Relaxed surfaces of NdYO4 (Cm)

Miller indices refer to the conventional cell with roughly a = 6.5 Å, b = 3.9 Å, c = 6.3 Å, beta = 98.0°. A slab's termination, or an adsorbate's site, needn't be the most stable one. Unless it was free, the lattice is the bulk crystal's, which may come from another functional.

A (11-1) slab (5 Nd, 20 O and 5 Y atoms), relaxed in r2SCAN with the first 10 atoms held:
30
Lattice="3.8513 0 0 1.0892 6.9614 0 0 0 29.5813" pbc="T T F"
O 1.935 6.145 12.249
O 3.753 2.474 12.624
O 3.665 5.045 13.892
O 1.658 1.146 14.389
Y 1.723 5.965 14.714
Nd 3.678 2.85 14.919
O 2.691 0.607 15.315
O 1.747 3.897 15.689
O 1.659 6.468 16.958
O 3.504 2.569 17.455
O 3.876 2.179 7.954
O 2.893 5.288 8.158
Y 1.947 3.104 8.652
Nd 0.029 0.016 8.789
O 3.864 4.794 9.184
O 1.945 0.98 9.616
O 1.811 3.61 10.837
O 4.766 6.679 11.302
Y 3.723 4.548 11.636
Nd 1.836 1.419 11.869
Y 2.483 0.417 17.748
Nd 1.691 4.289 18.013
O 0.711 2.039 18.347
O 3.608 5.333 18.804
O 2.418 0.966 19.926
O 1.58 3.959 20.549
Y 0.464 1.841 20.697
Nd 3.493 5.772 21.097
O 2.624 3.428 21.481
O 1.573 6.868 21.733

A (010) slab (6 Nd, 24 O and 6 Y atoms), relaxed in r2SCAN:
36
Lattice="6.3752 0 0 0.9141 6.561 0 0 0 25.346" pbc="T T F"
O 5.405 2.589 7.717
O 4.36 1.517 7.787
O 1.309 4.299 7.759
Nd 0.985 6.546 7.801
O 3.28 6.158 7.874
Y 3.495 3.978 8
Nd 6.826 3.292 9.645
Y 3.061 0.699 9.674
O 0.749 0.977 9.688
O 5.878 5.811 9.681
O 2.853 2.98 9.799
O 4.852 4.741 9.786
Nd 6.372 0.011 11.704
O 4.357 1.445 11.683
O 5.385 2.521 11.677
Y 3.485 3.998 11.747
O 1.211 4.28 11.684
O 3.309 6.262 11.676
Y 3.028 0.718 13.599
Nd 6.829 3.292 13.642
O 0.754 1 13.662
O 2.852 2.981 13.67
O 4.814 4.725 13.663
O 5.842 5.802 13.669
O 3.31 6.261 15.547
O 4.395 1.46 15.56
Nd 6.369 0.012 15.701
O 5.42 2.53 15.665
Y 3.518 3.98 15.672
O 1.206 4.257 15.658
Y 3.038 0.698 17.346
O 2.822 2.878 17.472
Nd 0.528 3.265 17.545
O 0.852 1.019 17.587
O 4.817 4.798 17.559
O 5.862 5.87 17.629

A (001) slab (3 Nd, 12 O and 3 Y atoms), relaxed in r2SCAN with the first 8 atoms held:
18
Lattice="3.8513 0 0 1.8457 3.3802 0 0 0 32.6649" pbc="T T F"
O 1.151 0.683 12.277
O 4.914 2.915 14.074
Y 1.127 0.668 14.563
O 3.184 1.889 15.764
O 2.151 1.276 16.643
Nd 4.17 2.474 17.965
O 0.394 0.234 18.591
O 4.157 2.467 20.388
O 5.696 3.379 7.767
Y 1.917 1.137 8.268
O 3.948 2.342 9.47
O 2.889 1.714 10.311
Nd 4.932 2.926 11.662
Y 0.359 0.213 20.887
O 2.444 1.45 22.103
O 1.379 0.818 22.928
Nd 3.377 2.004 24.282
O 5.304 3.147 24.875

A (201) slab (5 Nd, 20 O and 5 Y atoms), relaxed in r2SCAN with the first 11 atoms held:
30
Lattice="3.9304 0 0 1.9652 7.579 0 0 0 28.4382" pbc="T T F"
Y 3.93 6.968 11.761
O 1.965 5.957 12.4
O 1.965 3.216 13.279
Nd 3.93 2.098 13.831
O 1.965 0.463 13.903
O 3.93 6.646 14.418
Y 1.965 5.136 14.52
O 3.93 4.125 15.159
O 3.93 1.384 16.038
Nd 1.965 0.266 16.591
O 1.965 6.21 16.663
O 1.965 6.979 7.83
Nd 3.93 5.846 8.313
O 1.965 4.16 8.41
O 1.965 2.715 8.801
Y 3.93 1.169 9.116
O 1.965 0.209 9.683
O 3.93 5.089 10.492
Nd 1.965 3.95 11.015
O 3.93 2.336 11.158
O 3.93 0.913 11.599
O 1.965 4.822 17.197
Y 3.93 3.318 17.328
O 1.965 2.283 17.896
O 3.93 7.083 18.748
Nd 1.965 6.015 19.373
O 3.93 4.41 19.495
Y 1.965 1.436 19.935
O 3.93 2.982 19.938
O 3.93 0.44 20.499
